Relaxed surfaces of BiTeBr (P3m1)

Miller indices refer to the conventional cell with roughly a = 4.3 Å, c = 6.8 Å. A slab's termination, or an adsorbate's site, needn't be the most stable one. Unless it was free, the lattice is the bulk crystal's, which may come from another functional.

A (0001) slab (2 Bi, 2 Br and 2 Te atoms), relaxed in r2SCAN+rVV10 with the first 2 atoms held:
6
Lattice="4.2822 0 0 -2.1411 3.7085 0 0 0 24.6944" pbc="T T F"
Te 0 2.472 10.84
Br 2.141 1.236 13.854
Br 2.141 1.236 7.265
Bi 0 0 9.098
Bi 0 0 15.693
Te 0 2.472 17.429

A (11-20) slab (8 Bi, 8 Br and 8 Te atoms), relaxed in r2SCAN+rVV10:
24
Lattice="6.6245 0 0 0 7.417 0 0 0 29.4478" pbc="T T F"
Te 1.717 4.858 7.212
Br 4.819 2.423 7.271
Bi 0.163 7.272 7.325
Br 4.841 6.359 8.977
Bi 6.586 3.637 9.186
Te 1.742 1.239 9.403
Br 4.707 2.517 11.528
Te 1.677 4.974 11.495
Bi 6.611 0.019 11.57
Bi 6.579 3.752 13.6
Br 4.712 6.223 13.631
Te 1.688 1.27 13.653
Bi 6.579 0.044 15.848
Br 4.712 2.515 15.817
Te 1.688 4.978 15.795
Bi 6.611 3.727 17.878
Br 4.707 6.225 17.92
Te 1.677 1.265 17.953
Te 1.742 4.947 20.045
Bi 6.586 7.345 20.262
Br 4.841 2.65 20.471
Bi 0.163 3.563 22.123
Te 1.717 1.15 22.236
Br 4.819 6.132 22.177

A (10-13) slab (8 Bi, 8 Br and 8 Te atoms), relaxed in r2SCAN+rVV10 with the first 12 atoms held:
24
Lattice="4.2822 0 0 2.1411 12.9484 0 0 0 32.1077" pbc="T T F"
Br 4.282 3.698 12.922
Bi 4.282 6.781 13.267
Te 4.282 9.793 13.494
Br 2.141 0.512 14.819
Bi 2.141 3.594 15.164
Te 2.141 6.607 15.391
Br 2.141 10.274 16.716
Bi 4.282 0.408 17.062
Te 4.282 3.421 17.289
Br 4.282 7.087 18.614
Bi 4.282 10.17 18.959
Te 2.141 0.234 19.186
Br 4.283 0.715 7.527
Br 4.282 10.575 8.967
Bi 2.142 0.275 9.514
Br 2.141 6.96 11.018
Bi 2.141 10.026 11.431
Te 4.283 0.027 11.704
Br 2.14 3.963 20.465
Bi 2.141 6.852 20.849
Te 2.141 9.973 21.054
Bi 4.281 3.739 23.016
Te 4.282 6.729 22.963
Te 2.14 3.538 24.964

A (01-13) slab (8 Bi, 8 Br and 8 Te atoms), relaxed in r2SCAN+rVV10 with the first 10 atoms held:
24
Lattice="4.2822 0 0 -2.1411 12.9484 0 0 0 29.578" pbc="T T F"
Bi 0 6.376 11.884
Br 2.141 4.355 12.861
Te 0 11.512 12.922
Bi 2.141 9.562 13.781
Te 0 1.75 14.819
Br 0 7.541 14.759
Bi 0 12.748 15.679
Te 2.141 4.937 16.716
Br 2.141 10.728 16.656
Bi 0 2.986 17.576
Te 2.141 1.782 7.383
Bi 2.141 12.844 8.445
Br 0 10.799 8.859
Te 0 5.071 9.112
Bi 2.141 3.238 10.053
Br 0 0.978 10.97
Te 2.141 8.266 10.974
Br 2.141 0.874 18.443
Te 0 8.04 18.677
Bi 2.141 6.143 19.636
Br 0 3.988 20.385
Te 2.141 11.362 20.512
Bi 0 9.541 21.257
Br 2.141 7.211 22.267
